Relaxed point defects in NiPt2Hf3 (Pnma)

Each is one defect in a periodic cell, named by the atoms that it adds and removes. Nearby atoms may have rearranged, and its site needn't be the most stable one. Unless it was free, the lattice is the bulk crystal's, which may come from another functional.

One Ni vacancy (Hf48Ni15Pt32), relaxed in r2SCAN:
95
Lattice="6.2316 -8.5802 0 12.4632 0 0 24.9264 0 16.0001" pbc="T T T"
Hf 7.422 -7.508 0.757
Hf 13.665 -7.508 0.759
Ni 9.119 -5.363 0.762
Ni 15.353 -5.363 0.765
Hf 7.426 -3.217 0.758
Hf 13.657 -3.218 0.758
Ni 2.887 -1.072 0.762
Ni 9.122 -1.072 0.765
Hf 10.474 -7.508 1.816
Hf 16.707 -7.508 1.814
Pt 12.218 -5.366 1.784
Pt 18.445 -5.362 1.785
Hf 10.474 -3.217 1.818
Hf 16.706 -3.218 1.818
Pt 5.987 -1.069 1.784
Pt 12.213 -1.074 1.785
Hf 20.818 -5.358 3.342
Hf 14.586 -1.077 3.342
Hf 14.597 -5.378 3.358
Hf 8.366 -1.057 3.358
Pt 12.823 -3.228 3.549
Pt 19.055 -3.207 3.549
Pt 12.819 -7.508 3.556
Pt 19.05 -7.508 3.563
Pt 15.976 -7.508 4.475
Pt 22.143 -7.508 4.457
Pt 9.702 -3.213 4.456
Pt 15.934 -3.222 4.456
Hf 11.468 -5.371 4.655
Hf 17.723 -5.353 4.665
Hf 11.492 -1.082 4.665
Hf 17.699 -1.064 4.655
Hf 19.805 -7.508 6.18
Hf 26.077 -7.508 6.199
Pt 15.364 -5.373 6.236
Pt 21.547 -5.361 6.216
Hf 13.602 -3.253 6.183
Hf 19.834 -3.182 6.183
Pt 15.315 -1.075 6.216
Pt 21.596 -1.062 6.236
Hf 23.006 -7.508 7.233
Ni 24.695 -5.373 7.24
Hf 16.773 -3.201 7.242
Hf 23.005 -3.234 7.242
Ni 18.464 -1.062 7.24
Hf 16.844 -7.508 7.293
Ni 18.487 -5.344 7.254
Ni 12.256 -1.091 7.254
Hf 20.625 -5.354 8.726
Hf 14.394 -1.081 8.726
Ni 25.146 -7.508 8.78
Hf 26.838 -5.371 8.76
Ni 18.926 -3.206 8.752
Ni 25.158 -3.229 8.752
Hf 20.607 -1.064 8.76
Pt 22.036 -7.508 9.761
Pt 28.289 -7.508 9.777
Hf 23.792 -5.361 9.812
Hf 29.985 -5.339 9.804
Pt 22.04 -3.225 9.775
Pt 28.271 -3.21 9.775
Hf 17.56 -1.074 9.812
Hf 23.754 -1.096 9.804
Hf 25.904 -3.212 11.335
Hf 32.136 -3.224 11.335
Hf 25.899 -7.508 11.366
Hf 32.207 -7.508 11.463
Pt 27.674 -5.359 11.545
Pt 33.913 -5.367 11.542
Pt 21.443 -1.076 11.545
Pt 27.681 -1.068 11.542
Pt 30.792 -5.364 12.432
Pt 24.56 -1.071 12.432
Pt 24.573 -5.358 12.455
Pt 30.805 -1.077 12.455
Hf 29.031 -7.508 12.623
Hf 35.269 -7.508 12.655
Hf 22.792 -3.225 12.656
Hf 29.023 -3.21 12.656
Pt 31.399 -7.508 14.207
Pt 37.638 -7.508 14.222
Hf 26.915 -5.36 14.188
Hf 33.148 -5.364 14.187
Pt 25.173 -3.21 14.216
Pt 31.405 -3.225 14.216
Hf 26.916 -1.072 14.187
Hf 33.147 -1.075 14.188
Ni 34.504 -7.508 15.247
Ni 40.741 -7.508 15.229
Hf 29.961 -5.361 15.241
Hf 36.198 -5.36 15.248
Ni 28.27 -3.217 15.238
Ni 34.502 -3.218 15.238
Hf 29.966 -1.075 15.248
Hf 36.193 -1.075 15.241
